Relaxed structures from a DFT study of N on Se's site in free-standing monolayer GeSe (puckered)

They can include metastable forms and reference structures, such as a clean host or a free molecule. Learned potentials proposed many of the starting structures, and made any amorphous part.

A slab (Ge50NSe49, charge -1), relaxed in HSE06:
100
Lattice="18.9911 0 0 0 23.0254 0 0 0 19" pbc="T T F"
Ge 0 4.572 8.091
Se 1.907 2.88 8.179
Se 17.084 2.88 8.179
Ge 7.576 4.503 8.237
Ge 11.415 4.504 8.237
Ge 3.792 4.559 8.183
Ge 15.2 4.559 8.183
Ge 3.763 22.878 8.164
Ge 7.58 22.934 8.235
Ge 11.412 22.934 8.235
Ge 15.229 22.877 8.164
Ge 0 0.157 8.266
Se 5.669 2.791 8.317
Se 9.496 2.787 8.336
Se 13.323 2.792 8.316
Ge 0 9.203 8.268
Ge 3.815 9.196 8.291
Ge 7.607 9.169 8.319
Ge 11.384 9.169 8.319
Ge 15.177 9.196 8.291
Ge 0 13.807 8.327
Ge 3.811 13.802 8.334
Ge 15.18 13.802 8.334
Ge 0 18.377 8.277
Ge 3.781 18.415 8.321
Ge 7.599 18.394 8.332
Ge 11.393 18.394 8.332
Ge 15.211 18.415 8.321
Se 5.713 21.169 8.326
Se 13.279 21.169 8.326
Se 9.496 7.428 8.424
Se 1.908 7.483 8.351
Se 5.705 7.457 8.407
Se 13.286 7.457 8.407
Se 17.083 7.483 8.351
Se 1.905 12.076 8.428
Se 17.087 12.076 8.428
Ge 7.599 13.812 8.358
Ge 11.392 13.812 8.358
Se 1.912 16.642 8.413
Se 17.08 16.642 8.413
Se 5.687 16.679 8.449
Se 13.305 16.679 8.449
Se 1.842 21.231 8.37
Se 9.496 21.223 8.377
Se 17.15 21.231 8.37
Se 5.711 12.068 8.451
Se 9.496 12.083 8.466
Se 13.28 12.068 8.451
Se 9.496 16.646 8.453
N 0 0.855 10.024
Se 3.703 0.435 10.582
Se 15.289 0.436 10.581
Ge 1.466 1.95 10.59
Ge 17.526 1.95 10.591
Se 0 5.099 10.589
Se 7.558 0.509 10.679
Se 11.434 0.509 10.679
Se 3.771 5.091 10.655
Se 7.58 5.066 10.694
Se 11.412 5.067 10.694
Se 15.221 5.092 10.655
Se 0 9.744 10.732
Se 0 18.928 10.717
Ge 5.566 2.187 10.76
Ge 9.496 2.213 10.786
Ge 13.426 2.188 10.76
Ge 1.875 6.815 10.787
Ge 5.668 6.795 10.843
Ge 13.323 6.795 10.843
Ge 17.116 6.815 10.787
Se 3.797 9.743 10.751
Se 7.602 9.739 10.773
Se 11.39 9.739 10.773
Se 15.194 9.743 10.751
Se 0 14.372 10.778
Se 3.8 14.366 10.784
Se 7.591 14.38 10.809
Se 11.4 14.38 10.809
Se 15.192 14.366 10.785
Se 3.773 19.001 10.767
Se 7.59 18.984 10.773
Se 11.402 18.984 10.773
Se 15.219 19 10.768
Ge 1.863 20.719 10.814
Ge 5.677 20.739 10.801
Ge 9.496 20.711 10.844
Ge 13.315 20.739 10.801
Ge 17.129 20.719 10.814
Ge 9.496 6.778 10.855
Ge 1.898 11.471 10.873
Ge 5.699 11.466 10.895
Ge 9.496 11.469 10.909
Ge 13.293 11.467 10.895
Ge 17.094 11.471 10.873
Ge 1.9 16.109 10.867
Ge 5.688 16.11 10.898
Ge 9.496 16.114 10.904
Ge 13.303 16.11 10.898
Ge 17.092 16.109 10.867

A slab (Ge50NSe49, charge -2, net moment 1 μB), relaxed in r2SCAN+rVV10:
100
Lattice="18.8253 0 0 0 23.1651 0 0 0 19" pbc="T T F"
Se 1.665 21.881 7.69
Ge 3.698 0.058 7.836
Ge 0.026 4.547 7.821
Se 1.936 2.904 7.936
Ge 15.193 4.443 7.855
Ge 11.406 4.484 7.926
Ge 3.786 4.607 7.876
Ge -0.001 9.27 7.945
Se 16.843 20.965 7.905
Ge 15.13 22.816 7.883
Se 13.287 2.737 8.028
Se 17.068 2.764 7.982
Ge 7.564 4.568 7.96
Se 16.94 7.554 8.047
Ge 7.575 9.245 8.001
Ge 11.325 9.244 7.975
Ge 3.776 9.252 7.972
Ge 15.062 9.272 7.951
Ge 0.001 13.95 8.038
Ge 3.767 13.879 8.037
Ge 7.479 13.873 8.022
Ge 15.05 13.995 8.022
Ge 11.234 18.399 8.027
Ge 3.645 18.655 8.033
Ge 11.32 23.045 8.012
Ge 7.509 23.078 7.957
Se 9.46 2.829 8.068
Se 5.669 2.874 8.077
Se 1.882 7.541 8.05
Se 5.675 7.532 8.081
Se 9.463 7.5 8.112
Se 13.207 7.522 8.095
Se 5.622 12.109 8.145
Se 1.866 12.182 8.137
Se 9.376 12.186 8.138
Se 16.938 12.232 8.133
Se 13.163 12.269 8.118
Ge 11.262 14.008 8.081
Se 13.084 16.674 8.1
Ge 7.464 18.561 8.082
Ge 15.078 18.673 8.115
Se 5.626 21.378 8.064
Se 9.288 16.74 8.188
Se 1.901 16.798 8.206
Se 5.536 16.913 8.214
Se 16.982 16.916 8.156
Ge 0.074 18.63 8.163
Se 13.109 21.261 8.172
Se 9.398 21.372 8.161
Ge 0.433 22.358 9.729
N 0.224 0.986 10.158
Se 15.305 0.352 10.306
Se 3.675 0.506 10.32
Se 15.137 5.108 10.311
Se 0.016 5.166 10.312
Se 3.769 5.195 10.346
Se 11.375 0.55 10.437
Se 7.519 0.57 10.399
Ge 1.694 2.178 10.446
Se 11.379 5.101 10.371
Se 7.566 5.175 10.406
Se 3.745 9.8 10.434
Se 18.808 9.838 10.405
Se 11.316 9.878 10.414
Se 15.055 9.877 10.398
Ge 17.099 20.963 10.36
Ge 17.447 1.984 10.457
Ge 13.436 2.124 10.466
Ge 5.559 2.241 10.523
Ge 9.458 2.26 10.521
Ge 9.493 6.846 10.543
Ge 13.269 6.819 10.52
Ge 1.873 6.89 10.494
Ge 5.652 6.902 10.52
Ge 16.972 6.862 10.484
Se 7.548 9.794 10.451
Ge 13.183 11.623 10.547
Se 3.752 14.434 10.488
Se 7.43 14.46 10.471
Se 11.227 14.456 10.536
Se 15.054 14.542 10.463
Se 18.813 14.523 10.484
Ge 13.149 16.289 10.543
Se 11.201 19 10.486
Se 7.446 19.153 10.522
Se 3.658 19.304 10.475
Ge 5.588 20.975 10.527
Ge 1.87 11.544 10.573
Ge 5.646 11.509 10.586
Ge 9.409 11.58 10.567
Ge 16.941 11.588 10.561
Ge 1.895 16.211 10.634
Ge 5.581 16.205 10.641
Ge 9.339 16.172 10.631
Ge 16.917 16.288 10.592
Se 14.968 18.954 10.571
Ge 13.147 20.677 10.639
Ge 9.392 20.791 10.616
Se 18.808 19.019 10.661
Ge 1.726 20.699 11.31

A slab (Ge50NSe49, charge +1), relaxed in HSE06:
100
Lattice="18.9911 0 0 0 23.0254 0 0 0 19" pbc="T T F"
Ge 3.8 4.547 8.138
Ge 15.192 4.545 8.14
Ge 0 4.59 8.082
Ge 3.831 9.148 8.143
Ge 15.161 9.148 8.144
Ge 0 9.168 8.129
Ge 7.606 13.777 8.147
Ge 11.386 13.777 8.147
Se 1.889 2.846 8.232
Se 17.102 2.845 8.231
Ge 7.586 4.504 8.224
Ge 11.406 4.503 8.225
Se 1.913 7.441 8.242
Se 17.079 7.44 8.242
Ge 7.618 9.093 8.158
Ge 11.374 9.093 8.159
Ge 0 13.728 8.159
Ge 3.821 13.74 8.153
Ge 15.171 13.74 8.154
Ge 0 18.297 8.188
Ge 3.751 18.375 8.192
Ge 15.24 18.375 8.192
Ge 7.582 18.498 8.216
Ge 11.409 18.498 8.216
Ge 7.602 0.04 8.267
Ge 11.388 0.04 8.267
Ge 3.862 0.167 8.275
Ge 15.129 0.168 8.277
Se 5.663 2.759 8.331
Se 9.496 2.781 8.346
Se 13.329 2.757 8.332
Se 9.496 7.333 8.306
Se 5.71 7.39 8.296
Se 13.283 7.39 8.297
Se 1.915 12.014 8.271
Se 5.73 12.03 8.289
Se 13.262 12.029 8.289
Se 17.077 12.014 8.271
Se 9.496 12.057 8.304
Se 1.899 16.602 8.319
Se 17.092 16.601 8.319
Se 5.675 16.736 8.316
Se 13.316 16.736 8.316
Se 9.496 16.781 8.317
Se 5.655 21.356 8.331
Se 13.336 21.356 8.332
Se 9.495 21.319 8.36
Se 1.843 21.404 8.362
Se 17.149 21.405 8.366
Ge 0.001 22.693 8.974
N -0.001 0.999 10.111
Se 0.001 5.148 10.543
Ge 1.564 2.139 10.637
Ge 17.425 2.139 10.637
Se 3.771 5.109 10.593
Se 15.221 5.108 10.594
Se 0 9.714 10.593
Se 3.817 9.714 10.604
Se 7.615 9.696 10.61
Se 11.376 9.697 10.61
Se 15.175 9.714 10.604
Se 0 14.279 10.632
Se 3.821 14.31 10.618
Se 15.17 14.31 10.618
Se 7.602 14.404 10.6
Se 11.389 14.404 10.6
Se 3.679 0.545 10.711
Se 15.311 0.545 10.713
Se 7.56 0.555 10.734
Se 11.431 0.555 10.735
Se 7.575 5.069 10.673
Se 11.417 5.068 10.673
Ge 1.895 6.87 10.697
Ge 17.097 6.869 10.698
Ge 1.909 11.436 10.73
Ge 5.721 11.431 10.745
Ge 13.271 11.431 10.746
Ge 17.083 11.436 10.73
Se 0 18.884 10.674
Se 3.763 18.995 10.661
Se 7.561 19.049 10.676
Se 11.43 19.049 10.676
Se 15.228 18.995 10.661
Ge 5.621 2.291 10.812
Ge 9.495 2.277 10.822
Ge 13.37 2.29 10.813
Ge 5.674 6.824 10.758
Ge 9.496 6.793 10.771
Ge 13.318 6.823 10.759
Ge 9.496 11.434 10.758
Ge 1.904 15.995 10.78
Ge 17.088 15.996 10.78
Ge 5.686 16.082 10.767
Ge 9.496 16.141 10.759
Ge 13.305 16.082 10.767
Ge 5.674 20.79 10.785
Ge 9.495 20.766 10.814
Ge 13.317 20.79 10.786
Ge 1.879 20.598 10.916
Ge 17.112 20.598 10.918

A slab (Ge50NSe49, net moment 1 μB), relaxed in HSE06:
100
Lattice="18.9911 0 0 0 23.0254 0 0 0 19" pbc="T T F"
Ge 0 4.539 8.144
Ge 3.785 4.541 8.212
Ge 15.206 4.541 8.213
Ge 0 9.199 8.245
Ge 0 18.358 8.228
Ge 3.765 18.414 8.249
Ge 15.227 18.414 8.249
Ge 3.806 0.033 8.259
Ge 15.186 0.033 8.26
Se 1.893 2.824 8.316
Se 17.098 2.824 8.317
Ge 7.579 4.53 8.276
Ge 11.413 4.53 8.277
Ge 7.608 9.143 8.269
Ge 11.383 9.143 8.269
Ge 3.816 9.183 8.256
Ge 15.176 9.183 8.256
Ge 0 13.784 8.264
Ge 3.814 13.786 8.262
Ge 7.601 13.809 8.267
Ge 11.391 13.809 8.267
Ge 15.178 13.786 8.262
Ge 7.589 18.461 8.27
Ge 11.403 18.461 8.27
Se 5.68 21.281 8.332
Se 13.312 21.281 8.332
Ge 7.59 23.016 8.264
Ge 11.402 23.016 8.265
Se 5.67 2.795 8.372
Se 9.496 2.812 8.378
Se 13.321 2.795 8.373
Se 5.701 7.434 8.388
Se 9.496 7.398 8.4
Se 13.29 7.434 8.389
Se 1.905 7.473 8.351
Se 17.086 7.473 8.352
Se 1.909 12.06 8.378
Se 5.719 12.064 8.395
Se 9.496 12.086 8.407
Se 13.273 12.064 8.396
Se 17.083 12.06 8.378
Se 1.902 16.642 8.373
Se 17.09 16.642 8.373
Se 5.675 16.725 8.382
Se 9.496 16.728 8.374
Se 13.317 16.725 8.382
Se 9.496 21.285 8.373
Se 1.828 21.38 8.38
Se 17.164 21.381 8.381
Ge 0 0.042 8.567
N 0 0.911 10.186
Se 0 5.122 10.607
Se 3.709 0.48 10.7
Se 7.565 0.535 10.725
Se 11.427 0.535 10.726
Se 15.282 0.48 10.701
Ge 1.512 2.018 10.725
Ge 17.48 2.018 10.725
Se 3.771 5.11 10.667
Se 7.579 5.092 10.729
Se 11.412 5.092 10.73
Se 15.22 5.11 10.669
Se 7.607 9.737 10.72
Se 11.385 9.737 10.72
Se 0 9.757 10.704
Se 3.806 9.751 10.713
Se 15.185 9.751 10.713
Se 0 14.353 10.722
Se 3.809 14.367 10.715
Se 7.595 14.425 10.713
Se 11.397 14.425 10.714
Se 15.183 14.367 10.715
Se 0 18.954 10.679
Se 3.75 19.039 10.7
Se 7.574 19.021 10.721
Se 11.418 19.021 10.721
Se 15.242 19.039 10.7
Ge 5.602 2.238 10.833
Ge 13.389 2.238 10.833
Ge 9.496 2.25 10.835
Ge 1.884 6.846 10.794
Ge 5.668 6.826 10.838
Ge 13.323 6.826 10.839
Ge 17.108 6.846 10.794
Ge 1.904 11.481 10.832
Ge 5.709 11.472 10.846
Ge 13.282 11.472 10.847
Ge 17.088 11.481 10.832
Ge 1.9 16.083 10.833
Ge 5.684 16.128 10.835
Ge 13.307 16.128 10.836
Ge 17.092 16.083 10.833
Ge 9.496 16.162 10.825
Ge 9.496 20.74 10.831
Ge 5.672 20.776 10.795
Ge 13.32 20.776 10.795
Ge 9.496 6.813 10.853
Ge 9.496 11.471 10.856
Ge 1.858 20.721 10.854
Ge 17.134 20.721 10.855

A slab (Ge50NSe49, charge +1), relaxed in rev-vdW-DF2:
100
Lattice="19.7983 0 0 0 21.4263 0 0 0 19" pbc="T T F"
Se 1.978 2.571 8.123
Se 17.819 2.573 8.125
Se 1.986 11.153 8.142
Se 17.812 11.154 8.142
Ge -0.001 4.312 8.207
Se 5.938 6.832 8.215
Se 9.898 6.82 8.227
Se 13.859 6.833 8.214
Se 1.988 6.858 8.176
Se 17.809 6.859 8.176
Ge 0 8.614 8.222
Ge 3.967 8.61 8.238
Ge 15.831 8.611 8.238
Se 5.955 11.151 8.159
Se 9.899 11.158 8.17
Se 13.842 11.151 8.16
Ge 0 12.915 8.217
Ge 3.972 12.917 8.227
Ge 7.929 12.927 8.237
Ge 11.868 12.927 8.237
Ge 15.826 12.917 8.227
Se 1.987 15.434 8.175
Se 17.812 15.434 8.174
Se 5.913 15.473 8.205
Se 9.899 15.457 8.191
Se 13.886 15.473 8.205
Se 5.937 19.694 8.23
Se 13.862 19.694 8.231
Se 5.919 2.537 8.263
Se 9.899 2.545 8.278
Se 13.879 2.538 8.265
Ge 3.938 4.299 8.309
Ge 7.901 4.303 8.349
Ge 11.897 4.304 8.349
Ge 15.859 4.302 8.31
Ge 7.916 8.586 8.259
Ge 11.88 8.587 8.259
Ge 0 17.205 8.294
Ge 3.933 17.247 8.314
Ge 7.907 17.234 8.324
Ge 11.892 17.234 8.324
Ge 15.866 17.246 8.313
Se 1.932 19.739 8.301
Se 9.9 19.712 8.259
Se 17.868 19.739 8.302
Ge 3.919 0.034 8.351
Ge 7.909 0.049 8.365
Ge 11.89 0.049 8.365
Ge 15.88 0.034 8.352
Ge 0.001 0.254 8.46
N 0.001 0.829 10.292
Ge 1.547 1.941 10.691
Ge 18.253 1.938 10.692
Ge 1.97 6.449 10.7
Ge 5.896 6.447 10.746
Ge 13.9 6.45 10.746
Ge 17.828 6.451 10.7
Se 0 9.007 10.748
Ge 1.979 10.773 10.653
Ge 5.94 10.773 10.669
Ge 9.898 10.765 10.681
Ge 13.857 10.774 10.67
Ge 17.819 10.773 10.654
Ge 1.974 15.052 10.683
Ge 5.941 15.056 10.709
Ge 9.899 15.094 10.7
Ge 13.857 15.056 10.709
Ge 17.825 15.052 10.683
Se 3.914 0.354 10.845
Se 15.885 0.355 10.846
Ge 5.848 2.14 10.799
Ge 13.951 2.14 10.8
Ge 9.899 2.173 10.811
Se -0.001 4.685 10.758
Se 3.927 4.689 10.817
Se 15.869 4.693 10.818
Ge 9.898 6.455 10.755
Se 3.959 9.003 10.765
Se 7.922 8.997 10.778
Se 11.875 8.998 10.779
Se 15.838 9.003 10.765
Se 0 13.275 10.753
Se 3.965 13.275 10.762
Se 7.922 13.297 10.77
Se 11.876 13.297 10.77
Se 15.833 13.275 10.762
Se 0 17.505 10.818
Se 3.916 17.594 10.847
Se 7.905 17.578 10.844
Se 11.895 17.578 10.844
Se 15.883 17.593 10.846
Ge 1.961 19.331 10.814
Ge 9.9 19.327 10.79
Ge 17.838 19.33 10.815
Ge 5.894 19.389 10.766
Ge 13.905 19.388 10.767
Se 7.902 0.418 10.876
Se 11.897 0.419 10.877
Se 7.903 4.695 10.856
Se 11.894 4.696 10.857

A slab (Ge50NSe49, net moment 1 μB), relaxed in rev-vdW-DF2:
100
Lattice="19.7983 0 0 0 21.4263 0 0 0 19" pbc="T T F"
Se 1.986 2.585 8.117
Se 17.811 2.585 8.118
Ge -0.001 4.309 8.203
Se 1.989 6.864 8.216
Se 17.809 6.864 8.217
Se 5.956 11.148 8.248
Se 13.842 11.148 8.249
Se 1.986 11.15 8.226
Se 17.812 11.15 8.227
Se 1.987 15.42 8.243
Se 17.811 15.42 8.244
Ge 3.92 0.011 8.332
Ge 15.878 0.011 8.334
Se 5.924 2.532 8.264
Se 9.899 2.542 8.282
Se 13.874 2.532 8.266
Ge 3.939 4.298 8.299
Ge 15.859 4.299 8.301
Se 5.944 6.845 8.263
Se 9.899 6.826 8.278
Se 13.854 6.845 8.263
Ge 0 8.614 8.281
Ge 3.969 8.612 8.3
Ge 7.921 8.591 8.324
Ge 11.877 8.591 8.324
Ge 15.829 8.612 8.301
Se 9.899 11.161 8.264
Ge 0 12.907 8.3
Ge 3.972 12.91 8.312
Ge 7.928 12.923 8.327
Ge 11.87 12.923 8.328
Ge 15.826 12.91 8.313
Se 9.899 15.44 8.269
Se 5.914 15.458 8.278
Se 13.884 15.457 8.28
Ge 0 17.188 8.332
Se 1.939 19.715 8.313
Se 5.942 19.68 8.25
Se 9.899 19.697 8.283
Se 13.856 19.68 8.252
Se 17.859 19.716 8.314
Ge 7.91 0.03 8.361
Ge 11.889 0.03 8.362
Ge 0 0.225 8.401
Ge 7.901 4.293 8.352
Ge 11.898 4.293 8.353
Ge 3.933 17.228 8.354
Ge 7.907 17.214 8.371
Ge 11.891 17.214 8.371
Ge 15.866 17.227 8.355
N 0 0.803 10.241
Ge 1.539 1.913 10.659
Ge 18.262 1.911 10.66
Ge 1.969 6.426 10.731
Ge 17.83 6.427 10.732
Ge 1.979 10.754 10.737
Ge 17.82 10.754 10.738
Se 3.914 0.349 10.826
Se 15.884 0.349 10.828
Ge 5.847 2.131 10.788
Ge 13.952 2.13 10.789
Ge 9.899 2.164 10.805
Se 0 4.666 10.759
Se 3.928 4.674 10.815
Se 15.87 4.676 10.817
Ge 5.896 6.427 10.784
Ge 9.899 6.432 10.795
Ge 13.902 6.428 10.785
Se 0 8.995 10.804
Se 3.958 8.99 10.824
Se 7.923 8.989 10.841
Se 11.875 8.989 10.842
Se 15.841 8.99 10.825
Ge 5.94 10.755 10.758
Ge 9.899 10.751 10.775
Ge 13.858 10.754 10.759
Se 0 13.276 10.826
Se 3.962 13.276 10.836
Se 15.836 13.275 10.837
Ge 1.974 15.046 10.755
Ge 17.825 15.046 10.756
Ge 5.939 15.051 10.786
Ge 9.899 15.087 10.781
Ge 13.859 15.051 10.787
Se 0 17.511 10.849
Ge 1.955 19.335 10.821
Ge 9.899 19.325 10.812
Ge 17.843 19.335 10.823
Ge 5.892 19.389 10.783
Ge 13.906 19.388 10.784
Se 7.902 0.414 10.873
Se 11.896 0.414 10.874
Se 7.903 4.679 10.863
Se 11.895 4.679 10.864
Se 7.918 13.3 10.851
Se 11.88 13.3 10.852
Se 3.912 17.603 10.88
Se 7.903 17.582 10.882
Se 11.895 17.582 10.883
Se 15.886 17.603 10.881

A slab (Ge50NSe49, charge -1), relaxed in rev-vdW-DF2:
100
Lattice="19.7983 0 0 0 21.4263 0 0 0 19" pbc="T T F"
Se 1.989 2.599 8.086
Se 17.808 2.599 8.087
Se 5.926 2.531 8.237
Se 13.873 2.531 8.237
Ge 0 4.313 8.171
Se 1.99 6.876 8.236
Se 17.808 6.876 8.236
Se 5.945 19.664 8.237
Se 13.854 19.665 8.236
Ge 7.91 0.01 8.325
Ge 11.888 0.011 8.325
Ge 0 0.196 8.318
Se 9.9 2.54 8.258
Ge 3.937 4.298 8.269
Ge 7.899 4.284 8.331
Ge 11.9 4.284 8.331
Ge 15.862 4.299 8.271
Se 9.899 6.833 8.31
Se 5.947 6.858 8.295
Se 13.851 6.858 8.295
Ge 0 8.619 8.322
Ge 3.972 8.616 8.347
Ge 15.826 8.616 8.347
Se 1.987 11.149 8.295
Se 5.957 11.146 8.321
Se 13.841 11.146 8.321
Se 17.812 11.149 8.295
Se 9.899 11.16 8.339
Se 1.987 15.404 8.289
Se 5.916 15.442 8.329
Se 9.899 15.426 8.322
Se 13.882 15.441 8.328
Se 17.812 15.405 8.288
Ge 0 17.167 8.346
Se 1.941 19.692 8.298
Se 9.899 19.684 8.276
Se 17.857 19.692 8.295
Ge 3.918 21.411 8.28
Ge 15.88 21.412 8.28
Ge 7.924 8.596 8.374
Ge 11.875 8.596 8.374
Ge 0 12.899 8.365
Ge 3.973 12.903 8.38
Ge 7.928 12.918 8.399
Ge 11.871 12.918 8.399
Ge 15.825 12.903 8.38
Ge 3.932 17.206 8.368
Ge 7.907 17.194 8.389
Ge 11.891 17.194 8.388
Ge 15.866 17.206 8.367
N 0 0.784 10.162
Ge 1.529 1.892 10.603
Ge 18.269 1.892 10.603
Ge 5.843 2.124 10.748
Ge 13.956 2.123 10.748
Se 0 4.656 10.731
Ge 1.967 6.406 10.742
Ge 17.832 6.406 10.743
Se 3.911 0.349 10.772
Se 15.888 0.347 10.772
Se 7.9 0.41 10.836
Se 11.898 0.409 10.837
Ge 9.899 2.155 10.771
Se 3.924 4.654 10.792
Se 7.901 4.658 10.847
Se 11.897 4.658 10.847
Se 15.875 4.654 10.794
Ge 5.891 6.402 10.804
Ge 9.899 6.404 10.817
Ge 13.907 6.402 10.805
Se 0 8.983 10.843
Ge 1.978 10.735 10.808
Ge 5.941 10.735 10.832
Ge 9.899 10.735 10.849
Ge 13.857 10.735 10.832
Ge 17.82 10.735 10.808
Ge 1.974 15.041 10.806
Ge 5.937 15.048 10.84
Ge 13.861 15.049 10.839
Ge 17.824 15.042 10.806
Ge 9.899 15.082 10.836
Ge 1.95 19.34 10.803
Ge 9.899 19.33 10.802
Ge 17.848 19.34 10.801
Ge 5.89 19.393 10.766
Ge 13.908 19.392 10.765
Se 3.958 8.979 10.869
Se 7.924 8.979 10.89
Se 11.874 8.979 10.889
Se 15.841 8.979 10.868
Se 0 13.28 10.881
Se 3.962 13.279 10.895
Se 7.916 13.305 10.914
Se 11.882 13.305 10.914
Se 15.836 13.279 10.894
Se 0 17.518 10.855
Se 3.909 17.614 10.886
Se 7.903 17.593 10.893
Se 11.896 17.592 10.892
Se 15.89 17.614 10.885
